Relaxed point defects in Fe2CoSn (F-43m)

Each is one defect in a periodic cell, named by the atoms that it adds and removes. Nearby atoms may have rearranged, and its site needn't be the most stable one. Unless it was free, the lattice is the bulk crystal's, which may come from another functional.

One interstitial O atom (Co16Fe32OSn16, net moment 104.2 μB), relaxed in r2SCAN with the lattice free:
65
Lattice="-6.1281 5.949 5.949 -6.1281 -5.9452 5.9452 6.1281 -5.9452 5.9452" pbc="T T T"
Fe -3.061 -0.018 2.973
Co -3.069 2.956 2.984
Fe -4.532 -1.491 4.46
Fe 1.503 -1.469 4.463
Sn -1.48 -1.449 4.47
Sn -4.592 1.474 4.463
Fe -1.516 1.474 4.463
Co -6.072 -3.004 5.93
Co -3.069 -0.008 5.942
Co -0.011 -2.952 5.982
Fe 2.971 -2.977 5.957
Fe -2.948 -2.915 6.019
Fe -3.061 2.966 5.953
Fe -4.532 -4.474 7.443
Sn 4.55 -4.467 7.429
Sn -4.597 -1.513 7.421
Sn 1.531 -1.484 7.45
Sn -7.608 1.466 7.386
Fe -4.626 1.474 7.406
Sn -1.578 1.47 7.442
Sn -4.611 4.465 7.421
Sn -1.48 -4.464 7.485
Fe 1.503 -4.471 7.465
Fe -1.51 -1.462 7.472
Co -9.058 3.045 8.841
Fe -3.061 -5.961 8.916
Co -6.119 -5.921 8.885
Fe -6.113 -3.023 8.878
Co -3.069 -2.992 8.926
Fe -9.076 -0.082 8.852
Co -6.139 -0.045 8.889
Fe -3.157 -0.02 8.914
Fe -6.142 2.993 8.892
Co -3.144 2.974 8.912
Co 0.009 -5.994 8.958
Fe 0.015 -2.942 8.96
Sn -1.578 -7.45 10.412
Sn -4.592 -4.471 10.408
Fe -1.516 -4.471 10.408
Fe -10.66 -1.506 10.411
Sn -7.608 -1.548 10.4
Fe -4.626 -1.528 10.408
Sn -1.578 -1.492 10.404
Sn -10.226 1.476 10.41
Fe -7.524 1.476 10.41
Sn -4.707 1.476 10.41
Fe -2.027 1.476 10.41
Co -3.069 -5.95 11.89
Fe 0.015 -6.001 11.856
Fe -6.113 -5.919 11.938
Co -6.119 -3.021 11.931
Fe -3.061 -2.981 11.9
Co 0.009 -2.948 11.858
Fe -6.142 -0.042 11.927
Co -3.144 -0.022 11.908
Co -9.058 -0.093 11.979
Fe -1.51 -7.48 13.344
Fe -1.507 -1.456 13.342
Fe -4.532 -4.468 13.373
Fe -7.635 -1.537 13.423
Sn -4.611 -1.513 13.399
Co -6.072 -5.938 14.886
Fe -6.075 -3.049 14.935
O -6.254 -4.469 16.355
Fe -6.075 -5.889 17.775
